Relaxed structures: In0.375Ga0.625As0.625P0.375/AlAs0.8125P0.1875 on GaAs(001)

Each layer is strained to the substrate's lattice, and an alloy is one quasirandom cell.

A superlattice of the two layers (Al24As34Ga15In9P14), relaxed in r2SCAN:
96
Lattice="7.9917 0 0 0 7.9917 0 0 0 34.255" pbc="T T T"
Ga 3.931 4.042 0.639
Ga 0.103 3.996 0.684
Ga 3.953 7.954 0.689
In 0.048 0.011 0.769
As 5.995 4.001 1.936
P 5.862 0.005 2.041
P 2.039 4.003 2.108
P 2.141 0.005 2.225
Ga 2.096 2.037 3.524
Ga 2.059 5.968 3.503
In 5.949 6.007 3.549
In 5.9 1.997 3.562
As 0.106 1.981 4.929
As 0.114 6.018 4.951
P 3.886 2.091 5.083
As 3.893 5.905 5.113
Ga 3.944 3.939 6.547
In 0.019 3.993 6.544
In 0.077 0.009 6.606
In 3.925 0.055 6.598
As 2.085 3.981 8.102
As 5.883 3.975 8.05
P 2 0.019 8.219
As 5.997 0.015 8.178
Ga 1.983 1.985 9.52
Ga 2.031 6.014 9.472
Ga 5.946 5.953 9.516
Ga 6.003 2.038 9.564
P 0.027 2.092 10.845
As 0.022 5.893 10.844
As 3.961 1.985 10.962
As 3.958 6.004 10.967
In 0.029 0.041 12.331
Ga 0.099 3.94 12.306
Ga 3.953 0.004 12.406
Ga 3.915 3.989 12.355
As 6.012 3.972 13.6
P 5.903 0.018 13.697
P 2.001 3.974 13.785
P 2.074 0.01 13.858
Ga 2.011 5.977 15.139
Ga 2.049 2.004 15.196
In 5.943 1.984 15.246
In 5.99 6.003 15.181
As 0.108 1.992 16.697
P 3.882 2.004 16.709
As 0.11 5.994 16.675
As 3.89 5.977 16.692
Al 3.944 0.036 18.044
Al 3.95 3.95 18.063
Al 0.04 4.003 18.086
Al 0.048 7.979 18.093
As 5.983 3.996 19.447
As 5.978 7.985 19.437
As 2.005 3.997 19.539
As 2.012 7.985 19.54
Al 1.994 1.996 20.93
Al 5.997 1.993 20.866
Al 5.946 5.993 20.892
Al 2.044 5.99 20.955
As 4.013 1.997 22.302
As 7.975 1.995 22.32
P 4.011 5.992 22.299
As 7.975 5.992 22.301
Al 4.005 4.037 23.672
Al 7.984 4 23.732
Al 4.004 7.948 23.67
Al 7.984 7.983 23.73
As 2.021 4.003 25.115
As 5.972 4.003 25.126
As 2.019 7.984 25.111
As 5.973 7.984 25.123
Al 2.048 1.995 26.533
Al 5.946 1.996 26.533
Al 2.043 5.996 26.542
Al 5.951 5.995 26.543
P 4.001 1.992 27.903
As 7.989 1.998 27.912
P 4.001 6.001 27.903
As 7.989 5.995 27.911
Al 4.009 0 29.244
Al 4.004 3.998 29.216
Al 7.986 4.004 29.329
Al 7.983 7.985 29.329
As 2.042 4.01 30.667
As 5.952 4.009 30.704
As 2.027 7.983 30.681
As 5.97 7.984 30.734
Al 2.028 2.005 32.06
Al 5.968 2.015 32.126
Al 2.066 5.993 32.108
Al 5.927 5.982 32.17
As 0.036 2.074 33.449
As 3.963 1.99 33.537
As 0.034 5.927 33.462
P 3.963 6.009 33.54
